Relaxed structures from a DFT study of an O vacancy near the interface of amorphous HfO2 on amorphous InGaZn4O7

They can include metastable forms and reference structures, such as a clean host or a free molecule. Learned potentials proposed many of the starting structures, and made any amorphous part.

A periodic cell (Ga11Hf40In11O156Zn44, charge +1, net moment 1 μB), relaxed in r2SCAN:
262
Lattice="11 0 0 0 11 0 0 0 26.5684" pbc="T T T"
O 4.355 8.672 0.032
O 2.942 6.499 0.63
O 10.95 7.153 0.578
In 1.329 2.632 0.804
O 6.678 9.054 0.915
O 9.644 9.51 0.928
O 1.797 9.979 1.046
Zn 0.016 10.863 1.009
Zn 7.319 7.16 1.136
O 6.138 5.613 1.343
Zn 5.907 1.774 1.371
O 1.28 4.564 1.449
Zn 2.836 8.407 1.392
Zn 3.26 0.218 1.538
In 7.964 10.505 1.686
O 10.756 1.598 2.016
Zn 4.389 6.075 1.973
O 5.055 0.102 2.233
Zn 10.144 7.93 2.214
O 2.548 1.852 2.353
O 7.706 1.365 2.618
O 5.432 3.231 2.561
Zn 5.537 9.114 2.586
O 8.869 4.114 2.682
Zn 6.899 4.422 2.708
O 8.412 7.239 2.769
O 4.14 7.884 2.848
Ga 9.233 2.355 2.877
Zn 1.461 5.217 3.207
In 3.712 3.204 3.623
O 3.448 5.442 3.583
O 7.069 9.86 3.604
Zn 0.968 1.841 3.677
O 0.117 6.543 3.658
O 10.28 9.198 3.914
Zn 5.987 0.497 4.049
In 9.032 5.721 4.126
O 1.723 3.53 4.37
O 9.99 1.889 4.562
O 7.083 4.874 4.636
Ga 3.575 7.027 4.65
O 2.212 8.418 4.564
Zn 8.256 8.756 4.607
Ga 0.425 7.989 4.774
Zn 10.184 10.952 4.761
O 4.976 2.027 4.944
O 1.291 0.329 5.065
Ga 2.808 10.079 5.197
Zn 6.306 3.354 5.454
O 5.08 7.399 5.639
O 8.292 7.184 5.688
O 10.068 4.967 5.847
Zn 1.067 4.691 5.875
Zn 9.565 3.088 6.135
Zn 6.525 6.14 6.098
O 8.901 10.346 6.093
O 2.417 6.113 6.202
O 6.031 10.852 6.203
Ga 1.199 1.374 6.628
O 0.119 7.937 6.578
Zn 4.678 1.225 6.688
O 7.759 2.41 6.691
Zn 5.42 9.006 6.665
Ga 7.672 0.485 6.885
O 0.504 3.031 6.91
O 5.34 4.498 6.859
O 3.316 9.45 6.92
In 9.486 6.569 7.332
O 2.865 1.109 7.38
Zn 10.243 9.571 7.396
Zn 3.704 5.292 7.476
Zn 2.009 7.691 7.548
O 0.068 0.352 7.673
O 7.637 5.506 7.952
O 6.357 8.345 8.292
O 5.236 1.987 8.431
In 6.583 3.63 8.39
Ga 2.679 10.466 8.479
O 7.677 0.254 8.702
Zn 0.67 3.889 8.718
O 10.711 5.571 8.726
O 9.412 8.385 8.747
O 3.481 6.899 8.82
O 1.419 9.134 8.81
O 2.632 4.15 8.871
Zn 3.348 2.355 9.177
Ga 0.246 0.935 9.426
Zn 4.656 8.356 9.385
Zn 5.757 0.55 9.606
In 6.762 6.448 9.586
O 4.208 10.247 9.598
O 2.051 0.79 9.819
O 10.695 2.61 9.81
In 7.715 9.345 9.775
O 5.362 4.889 10.009
In 10.95 8.953 10.326
Zn 8.294 1.34 10.41
O 7.383 3.104 10.381
In 3.312 5.513 10.442
O 10.093 10.899 10.366
Ga 10.307 5.914 10.463
O 6.077 8.001 10.809
O 8.451 6.112 10.866
O 4.101 2.094 11.015
O 0.562 7.115 11.061
O 6.923 10.988 11.079
Zn 5.595 3.354 11.354
O 8.956 8.876 11.49
In 3.351 10.985 11.525
Zn 8.439 4.249 11.616
O 10.44 4.549 11.719
Zn 10.793 2.622 11.773
O 1.598 9.799 11.911
O 2.318 4.592 12.075
O 3.735 6.906 12.064
Zn 2.086 7.958 12.158
O 9.101 1.6 12.295
Zn 9.425 10.63 12.255
Zn 2.771 2.661 12.389
Zn 8.331 7.382 12.527
Ga 5.199 7.952 12.527
O 4.742 9.738 12.579
Zn 6.409 10.783 12.939
O 1.043 1.816 12.975
Zn 0.591 5.439 13.062
O 5.162 4.01 13.161
O 6.571 7.04 13.391
O 3.746 0.943 13.451
O 8.197 4.1 13.546
Zn 3.497 5.103 13.629
Zn 1.062 10.866 13.69
O 6.562 1.612 13.792
O 1.416 7.111 13.761
Ga 8.293 2.268 13.869
Zn 6.5 5.098 13.945
O 9.571 6.662 13.861
O 10.227 9.971 13.888
Zn 10.767 8.114 14.325
O 7.192 9.597 14.296
O 2.973 3.202 14.393
O 10.955 4.26 14.627
Zn 4.103 10.26 14.592
Hf 4.828 2.236 14.685
O 4.545 8.21 14.73
O 2.204 9.728 14.871
Hf 1.159 2.686 14.994
O 9.338 1.526 15.194
Hf 9.288 5.245 15.306
Hf 2.607 7.711 15.394
Hf 8.777 10.315 15.399
O 3.124 5.751 15.456
Hf 6.537 7.852 15.514
O 0.998 0.854 15.626
O 7.269 5.892 15.587
O 4.786 0.683 16.024
O 5.119 3.764 16.059
O 0.667 7.932 16.144
O 8.494 8.336 16.124
O 8.205 3.754 16.227
O 7.563 0.456 16.572
O 10.275 9.981 16.668
O 1.866 3.294 16.821
Hf 1.337 10.246 16.863
O 5.405 6.556 17.021
O 5.908 9.095 17.025
Hf 3.402 4.636 17.147
O 9.806 5.996 17.089
Hf 8.76 2.07 17.228
O 2.932 8.749 17.168
Hf 6.617 4.721 17.364
Hf 10.138 7.986 17.477
Hf 5.858 0.063 17.671
O 1.967 0.647 18.115
O 10.274 3.49 18.083
Hf 4.499 7.925 18.175
O 10.165 1.01 18.323
O 7.281 2.875 18.348
O 2.995 6.226 18.376
Hf 0.936 2.261 18.524
O 4.914 4.274 18.518
O 0.433 9.288 18.652
O 7.711 5.845 18.76
O 8.799 8.646 18.948
O 7.495 0.278 19.041
O 4.718 9.88 18.979
O 5.11 1.488 19.222
O 2.331 3.782 19.224
Hf 9.608 5.099 19.175
O 0.22 6.686 19.247
Hf 9.349 10.602 19.599
O 5.616 7.393 19.841
Hf 4.202 3.219 20.094
Hf 1.829 5.643 20.096
Hf 7.668 7.609 20.247
Hf 7.225 2.002 20.317
O 8.662 3.627 20.434
Hf 1.101 8.819 20.43
O 0.656 1.946 20.529
Hf 4.389 10.972 20.586
O 2.7 7.522 20.738
O 2.43 10.308 20.718
O 10.955 4.624 20.765
O 8.984 1.128 20.886
O 8.978 6.358 20.963
O 5.909 3.416 21.129
O 10.873 10.34 21.067
O 3.373 1.67 21.219
O 3.523 4.899 21.27
O 8.37 9.526 21.32
O 6.19 0.527 21.454
Hf 10.063 2.73 21.559
Hf 4.707 7.364 21.693
O 4.795 9.419 21.874
Hf 1.626 0.757 21.955
O 10.978 7.908 22.034
O 6.763 7.925 22.139
O 1.386 5.83 22.371
Hf 10.201 5.875 22.491
Hf 6.72 9.991 22.62
O 5.739 5.879 22.682
O 7.8 2.502 22.769
O 1.655 2.983 22.882
Hf 9.979 9.871 22.915
O 10.824 1.092 23.018
Hf 6.491 4.051 23.006
O 1.392 9.698 23.108
O 10.284 3.902 23.242
Hf 2.825 4.481 23.155
O 3.612 7.425 23.402
Hf 1.57 7.65 23.438
O 8.284 5.464 23.496
O 4.585 3.452 23.644
O 8.302 10.856 23.651
O 8.907 8.237 23.779
O 2.538 0.763 23.875
Hf 7.141 7.067 24.091
O 5.7 0.618 24.324
Hf 0.412 2.465 24.529
O 10.971 6.715 24.509
O 6.154 8.935 24.46
Hf 7.704 1.517 24.651
O 2.468 5.669 24.799
Hf 4.045 1.885 24.912
Zn 9.076 4.155 24.949
O 10.713 9.777 24.92
O 7.118 3.583 25.027
O 9.469 2.103 25.21
Hf 1.781 10.367 25.172
O 5.624 6.149 25.272
O 2.073 8.341 25.295
Hf 3.91 7.133 25.45
O 2.315 2.96 25.468
Hf 9.85 8.11 25.676
O 10.935 4.135 25.784
O 8.153 7.08 25.945
Hf 5.613 10.136 25.966
O 3.725 0.144 26.08
O 0.781 0.964 26.065
Zn 5.87 4.436 26.32
Hf 1.081 5.714 26.358
O 7.097 0.55 26.53
O 4.988 2.693 26.457

A periodic cell (Ga11Hf40In11O156Zn44, charge +2), relaxed in r2SCAN:
262
Lattice="11 0 0 0 11 0 0 0 26.5684" pbc="T T T"
O 7.028 0.589 0.004
O 4.325 8.683 0.03
O 2.916 6.511 0.626
O 10.932 7.16 0.57
In 1.31 2.645 0.764
O 6.644 9.062 0.904
O 9.613 9.519 0.923
Zn 10.981 10.875 0.974
Zn 7.286 7.167 1.125
O 1.758 9.988 1.051
Zn 5.82 1.756 1.317
O 1.271 4.567 1.433
O 6.107 5.617 1.354
Zn 2.785 8.409 1.36
Zn 3.221 0.225 1.514
In 7.933 10.509 1.674
O 10.726 1.608 1.996
Zn 4.358 6.103 1.961
Zn 10.121 7.939 2.182
O 4.99 0.112 2.284
O 2.518 1.866 2.337
O 5.45 3.177 2.571
Zn 5.486 9.137 2.563
O 7.712 1.32 2.72
O 8.846 4.105 2.679
Zn 6.874 4.416 2.695
O 8.396 7.248 2.773
Ga 9.221 2.353 2.879
O 4.088 7.905 2.861
Zn 1.464 5.209 3.187
Zn 0.942 1.882 3.633
In 3.707 3.197 3.604
O 3.444 5.445 3.588
O 0.102 6.523 3.637
O 7.033 9.84 3.584
O 10.268 9.204 3.906
Zn 6.077 0.576 4.008
In 9.005 5.704 4.114
O 1.722 3.531 4.374
Zn 8.206 8.689 4.514
O 10.03 1.893 4.563
O 7.054 4.874 4.625
Ga 3.582 7.031 4.645
O 2.168 8.435 4.556
Zn 10.08 10.961 4.704
Ga 0.36 7.947 4.759
O 4.941 2.022 4.947
O 1.351 0.36 5.068
Zn 6.272 3.357 5.453
Ga 2.441 9.957 5.468
O 5.074 7.42 5.638
O 8.273 7.185 5.675
O 10.049 4.985 5.838
Zn 1.049 4.709 5.857
Zn 9.546 3.108 6.139
Zn 6.509 6.136 6.096
O 8.887 10.373 6.094
O 2.391 6.127 6.213
O 6.046 10.88 6.164
Ga 1.194 1.442 6.635
O 0.106 7.96 6.567
Zn 5.516 9.025 6.629
Zn 4.68 1.218 6.696
O 7.751 2.432 6.677
Ga 7.665 0.512 6.887
O 0.478 3.076 6.912
O 5.338 4.517 6.859
O 3.458 9.621 6.884
In 9.456 6.588 7.332
O 2.852 1.16 7.383
Zn 10.198 9.604 7.388
Zn 3.701 5.298 7.478
O 0.087 0.369 7.649
Zn 1.841 7.51 7.703
O 7.641 5.514 7.953
O 6.358 8.352 8.282
O 5.239 1.994 8.427
In 6.577 3.643 8.396
Ga 2.69 10.504 8.503
O 7.671 0.268 8.699
Zn 0.676 3.926 8.726
O 10.794 5.662 8.691
O 9.414 8.405 8.735
O 3.452 6.902 8.823
O 1.44 9.145 8.752
O 2.636 4.167 8.87
Zn 3.356 2.377 9.18
Ga 0.242 0.966 9.409
Zn 4.653 8.357 9.373
Zn 5.752 0.572 9.626
In 6.769 6.458 9.594
O 4.21 10.252 9.597
O 2.044 0.803 9.819
O 10.697 2.64 9.792
In 7.712 9.359 9.779
O 5.368 4.898 10
In 10.97 8.995 10.32
O 10.094 10.922 10.342
Zn 8.289 1.356 10.411
O 7.389 3.124 10.376
Ga 10.334 5.952 10.443
In 3.325 5.515 10.459
O 8.479 6.133 10.839
O 6.078 8.018 10.798
O 4.115 2.097 11.004
O 0.599 7.151 11.01
O 6.928 0 11.08
Zn 5.607 3.361 11.361
O 8.972 8.893 11.476
In 3.353 10.992 11.534
Zn 8.461 4.274 11.601
O 10.464 4.575 11.685
Zn 10.8 2.641 11.764
O 1.593 9.808 11.882
O 3.743 6.929 12.041
O 2.328 4.593 12.079
Zn 2.092 7.97 12.149
Zn 9.429 10.649 12.248
O 9.109 1.617 12.281
Zn 2.781 2.662 12.391
Zn 8.345 7.404 12.52
Ga 5.202 7.965 12.534
O 4.75 9.753 12.573
Zn 6.412 10.796 12.944
O 1.045 1.823 12.959
Zn 0.59 5.439 13.068
O 5.162 4.02 13.156
O 3.745 0.955 13.442
O 6.588 7.049 13.371
O 8.202 4.111 13.524
Zn 3.494 5.093 13.645
O 1.416 7.114 13.74
Zn 1.055 10.878 13.688
O 6.564 1.627 13.782
O 9.58 6.664 13.844
Ga 8.296 2.281 13.859
Zn 6.506 5.111 13.926
O 10.228 9.976 13.876
Zn 10.768 8.12 14.319
O 7.198 9.602 14.288
O 2.972 3.202 14.393
O 10.947 4.258 14.612
Zn 4.104 10.265 14.588
Hf 4.83 2.243 14.686
O 4.552 8.205 14.7
O 2.204 9.729 14.846
Hf 1.155 2.688 14.988
O 9.337 1.53 15.181
Hf 9.284 5.252 15.297
Hf 2.607 7.713 15.374
Hf 8.781 10.318 15.397
O 3.113 5.753 15.457
Hf 6.542 7.858 15.505
O 0.999 0.854 15.613
O 7.266 5.897 15.573
O 4.785 0.681 16.01
O 5.109 3.767 16.057
O 0.669 7.925 16.129
O 8.498 8.337 16.114
O 8.195 3.758 16.206
O 7.566 0.455 16.57
O 10.283 9.978 16.66
O 1.853 3.299 16.814
Hf 1.343 10.245 16.853
O 5.399 6.557 17.01
O 5.907 9.096 17.016
O 9.8 5.995 17.08
O 2.939 8.752 17.141
Hf 8.755 2.079 17.212
Hf 3.389 4.642 17.153
Hf 6.605 4.723 17.35
Hf 10.146 7.984 17.471
Hf 5.853 0.062 17.665
O 1.961 0.649 18.105
O 10.26 3.49 18.073
Hf 4.494 7.925 18.162
O 10.151 1.009 18.313
O 7.273 2.875 18.333
O 2.986 6.235 18.38
Hf 0.924 2.26 18.51
O 4.905 4.279 18.515
O 0.458 9.272 18.632
O 7.7 5.853 18.75
O 8.805 8.647 18.945
O 7.473 0.27 19.042
O 4.707 9.882 18.967
O 5.102 1.493 19.217
O 2.319 3.787 19.212
Hf 9.597 5.101 19.164
O 0.204 6.678 19.236
Hf 9.33 10.609 19.591
O 5.599 7.391 19.835
Hf 4.187 3.222 20.089
Hf 1.813 5.643 20.094
Hf 7.655 7.602 20.227
Hf 7.206 2.006 20.302
O 8.645 3.627 20.426
Hf 1.089 8.823 20.425
O 0.638 1.943 20.512
Hf 4.376 10.976 20.575
O 2.419 10.308 20.717
O 10.939 4.624 20.759
O 2.676 7.517 20.755
O 8.964 1.133 20.882
O 8.959 6.354 20.957
O 5.898 3.423 21.122
O 10.857 10.341 21.052
O 3.357 1.672 21.207
O 3.498 4.888 21.277
O 8.36 9.532 21.318
O 6.175 0.533 21.453
Hf 10.052 2.734 21.542
Hf 4.691 7.368 21.687
Hf 1.608 0.762 21.94
O 4.788 9.419 21.859
O 10.96 7.904 22.026
O 6.753 7.919 22.125
O 1.362 5.821 22.374
Hf 10.178 5.877 22.483
Hf 6.711 9.986 22.599
O 5.713 5.887 22.698
O 7.777 2.503 22.779
O 1.61 2.966 22.848
Hf 9.961 9.877 22.901
O 10.799 1.083 23.011
Hf 6.463 4.055 22.999
O 1.358 9.698 23.102
O 10.254 3.899 23.237
Hf 2.785 4.461 23.154
O 3.599 7.456 23.401
Hf 1.555 7.647 23.423
O 8.261 5.464 23.499
O 4.558 3.449 23.627
O 8.277 10.851 23.659
O 8.89 8.234 23.77
O 2.531 0.753 23.858
Hf 7.121 7.07 24.083
O 5.679 0.635 24.338
O 6.132 8.94 24.448
Hf 0.368 2.472 24.507
O 10.954 6.716 24.505
Hf 7.679 1.527 24.629
O 2.453 5.681 24.789
Hf 4.017 1.886 24.891
Zn 9.041 4.16 24.949
O 10.684 9.791 24.922
O 7.075 3.584 25.029
Hf 1.75 10.368 25.148
O 9.438 2.107 25.218
O 5.607 6.166 25.285
O 2.044 8.347 25.288
O 2.275 2.982 25.41
Hf 3.89 7.143 25.435
Hf 9.832 8.112 25.657
O 10.906 4.142 25.783
O 8.133 7.091 25.946
Hf 5.584 10.136 25.95
O 3.701 0.152 26.079
O 0.766 0.977 26.051
Zn 5.827 4.447 26.31
Hf 1.057 5.722 26.338
O 4.894 2.736 26.459

A periodic cell (Ga11Hf40In11O156Zn44, charge +2), relaxed in r2SCAN:
262
Lattice="11 0 0 0 11 0 0 0 26.5684" pbc="T T T"
O 4.317 8.685 0.028
O 2.908 6.513 0.621
O 10.925 7.166 0.574
In 1.29 2.659 0.756
O 6.636 9.059 0.906
O 9.601 9.524 0.91
O 1.745 9.994 1.019
Zn 10.966 10.883 0.967
Zn 7.282 7.166 1.124
Zn 5.83 1.766 1.317
O 1.264 4.576 1.432
O 6.093 5.624 1.352
Zn 2.769 8.417 1.351
Zn 3.209 0.229 1.504
In 7.924 10.506 1.673
O 10.707 1.612 1.994
Zn 4.346 6.111 1.964
Zn 10.11 7.946 2.186
O 4.984 0.113 2.255
O 2.51 1.872 2.315
O 5.448 3.191 2.572
Zn 5.471 9.135 2.56
O 7.686 1.334 2.69
O 8.847 4.122 2.657
Zn 6.875 4.436 2.694
O 8.387 7.236 2.766
Ga 9.199 2.366 2.872
O 4.058 7.915 2.851
Zn 1.463 5.224 3.184
Zn 0.929 1.86 3.614
In 3.693 3.21 3.579
O 3.432 5.458 3.586
O 7.015 9.846 3.583
O 0.13 6.551 3.658
O 10.229 9.185 3.878
Zn 6.05 0.574 3.976
In 9.029 5.711 4.109
O 1.71 3.516 4.355
Zn 8.195 8.697 4.53
O 9.966 1.907 4.564
O 7.084 4.848 4.631
Ga 3.56 7.072 4.641
O 2.203 8.551 4.618
Ga 0.405 8.013 4.743
Zn 10.066 10.951 4.685
O 4.936 2.012 4.923
O 1.158 0.28 4.975
Zn 6.263 3.345 5.428
O 5.101 7.383 5.59
Ga 2.458 10.066 5.644
O 8.279 7.168 5.67
Zn 1.058 4.7 5.841
O 10.056 4.959 5.838
O 8.829 10.336 6.048
Zn 9.508 3.102 6.124
Zn 6.52 6.112 6.085
O 2.397 6.129 6.185
O 5.971 10.829 6.198
Ga 1.084 1.38 6.536
O 0.103 7.969 6.552
Zn 5.465 8.957 6.648
Zn 4.671 1.246 6.676
O 7.705 2.399 6.689
Ga 7.619 0.467 6.863
O 2.789 0.667 6.903
O 0.523 3.048 6.905
O 5.312 4.478 6.851
O 3.365 9.228 7.018
In 9.465 6.572 7.318
Zn 10.153 9.576 7.351
Zn 3.692 5.309 7.465
O 10.962 0.378 7.596
Zn 1.957 7.621 7.601
O 7.622 5.489 7.937
O 6.346 8.315 8.294
O 5.108 1.977 8.422
In 6.544 3.618 8.383
Ga 2.703 10.4 8.504
O 7.623 0.25 8.683
Zn 0.662 3.916 8.711
O 10.733 5.615 8.702
O 9.372 8.397 8.724
O 3.459 6.885 8.83
O 1.367 9.153 8.778
O 2.621 4.178 8.87
Ga 0.236 0.963 9.338
Zn 3.353 2.452 9.292
Zn 4.654 8.324 9.399
O 2.088 0.892 9.548
Zn 5.745 0.553 9.588
In 6.767 6.433 9.586
O 4.205 10.229 9.627
O 10.697 2.625 9.786
In 7.675 9.341 9.783
O 5.355 4.872 10.008
In 10.903 8.969 10.29
O 10.121 10.938 10.34
Zn 8.293 1.332 10.407
O 7.369 3.093 10.356
Ga 10.321 5.931 10.45
In 3.315 5.532 10.466
O 8.465 6.116 10.849
O 6.094 7.997 10.811
O 0.559 7.154 11.033
O 6.91 0.004 11.069
O 4.109 2.074 11.06
Zn 5.617 3.36 11.384
O 8.958 8.906 11.475
Zn 8.455 4.249 11.592
In 3.419 10.987 11.563
O 10.462 4.558 11.691
Zn 10.798 2.623 11.751
O 1.635 9.87 11.858
O 3.728 6.982 12.001
O 2.341 4.599 12.09
Zn 2.071 8.01 12.131
Zn 9.461 10.653 12.249
O 9.101 1.611 12.281
Zn 2.769 2.661 12.426
Zn 8.346 7.398 12.517
Ga 5.206 7.958 12.547
O 4.793 9.754 12.601
O 1.039 1.824 12.961
Zn 6.453 10.793 12.95
Zn 0.581 5.451 13.066
O 5.16 4.016 13.169
O 6.592 7.041 13.377
O 3.743 0.942 13.476
O 8.198 4.104 13.517
Zn 3.487 5.071 13.671
O 1.428 7.125 13.724
Zn 1.082 10.879 13.686
O 6.568 1.623 13.792
O 9.586 6.659 13.841
Ga 8.301 2.279 13.869
Zn 6.51 5.107 13.932
O 10.249 9.972 13.874
Zn 10.774 8.113 14.324
O 7.224 9.594 14.292
O 2.97 3.191 14.408
O 10.949 4.261 14.612
Zn 4.123 10.254 14.61
Hf 4.835 2.234 14.703
O 4.564 8.192 14.701
O 2.216 9.723 14.847
Hf 1.146 2.684 14.999
O 9.352 1.528 15.183
Hf 9.286 5.249 15.3
Hf 2.613 7.708 15.369
Hf 8.803 10.312 15.402
O 3.109 5.746 15.466
Hf 6.557 7.854 15.512
O 1.009 0.847 15.616
O 7.27 5.892 15.579
O 4.797 0.674 16.024
O 5.106 3.764 16.065
O 0.679 7.902 16.127
O 8.513 8.329 16.119
O 8.196 3.749 16.2
O 7.581 0.444 16.574
O 10.305 9.963 16.66
O 1.847 3.298 16.817
Hf 1.36 10.239 16.857
O 5.404 6.552 17.013
O 5.918 9.09 17.02
O 9.803 5.986 17.081
O 2.952 8.749 17.134
Hf 8.758 2.076 17.218
Hf 3.386 4.639 17.168
Hf 6.606 4.72 17.356
Hf 10.165 7.971 17.48
Hf 5.865 0.056 17.674
O 1.97 0.648 18.107
O 10.258 3.482 18.075
Hf 4.5 7.92 18.164
O 10.156 0.998 18.31
O 7.277 2.874 18.337
O 2.99 6.236 18.389
Hf 0.926 2.254 18.512
O 4.907 4.278 18.521
O 0.488 9.255 18.629
O 7.702 5.85 18.749
O 8.819 8.645 18.948
O 7.476 0.273 19.048
O 4.711 9.879 18.968
O 5.105 1.492 19.22
O 2.322 3.787 19.208
Hf 9.596 5.096 19.167
O 0.2 6.668 19.23
Hf 9.329 10.61 19.597
O 5.603 7.391 19.838
Hf 4.187 3.221 20.096
Hf 1.811 5.638 20.103
Hf 7.66 7.607 20.232
Hf 7.208 2.01 20.313
O 8.648 3.627 20.431
Hf 1.096 8.824 20.432
O 0.641 1.939 20.509
Hf 4.379 10.977 20.576
O 2.423 10.308 20.718
O 10.942 4.621 20.759
O 2.675 7.512 20.763
O 8.968 1.136 20.884
O 8.958 6.352 20.959
O 5.898 3.428 21.124
O 10.858 10.339 21.05
O 3.359 1.67 21.212
O 3.49 4.879 21.283
O 8.357 9.531 21.316
O 6.176 0.533 21.455
Hf 10.06 2.735 21.543
Hf 4.692 7.37 21.691
Hf 1.609 0.759 21.944
O 4.788 9.42 21.86
O 10.959 7.901 22.026
O 6.754 7.92 22.128
O 1.358 5.817 22.377
Hf 10.173 5.879 22.491
Hf 6.709 9.987 22.605
O 5.712 5.889 22.697
O 7.766 2.501 22.776
O 1.596 2.961 22.836
Hf 9.961 9.876 22.902
O 10.795 1.08 23.008
Hf 6.46 4.057 23.004
O 1.357 9.696 23.099
O 10.249 3.9 23.238
Hf 2.775 4.451 23.162
O 3.6 7.463 23.403
Hf 1.555 7.644 23.424
O 8.258 5.464 23.503
O 4.555 3.448 23.626
O 8.277 10.852 23.657
O 8.889 8.235 23.77
O 2.523 0.755 23.86
Hf 7.119 7.071 24.085
O 5.675 0.633 24.332
Hf 0.365 2.469 24.503
O 10.948 6.716 24.507
O 6.13 8.94 24.45
Hf 7.675 1.525 24.63
O 2.447 5.687 24.785
Hf 4.016 1.885 24.891
O 10.683 9.795 24.92
O 7.073 3.583 25.032
Zn 9.039 4.159 24.955
O 9.435 2.108 25.215
Hf 1.746 10.367 25.154
O 5.604 6.164 25.282
O 2.036 8.344 25.288
O 2.275 2.99 25.393
Hf 3.887 7.143 25.436
Hf 9.826 8.117 25.661
O 10.907 4.14 25.786
O 8.129 7.093 25.945
O 0.762 0.985 26.048
Hf 5.579 10.138 25.952
O 3.697 0.153 26.072
Zn 5.822 4.448 26.312
Hf 1.052 5.731 26.337
O 4.894 2.734 26.458
O 7.031 0.584 26.561
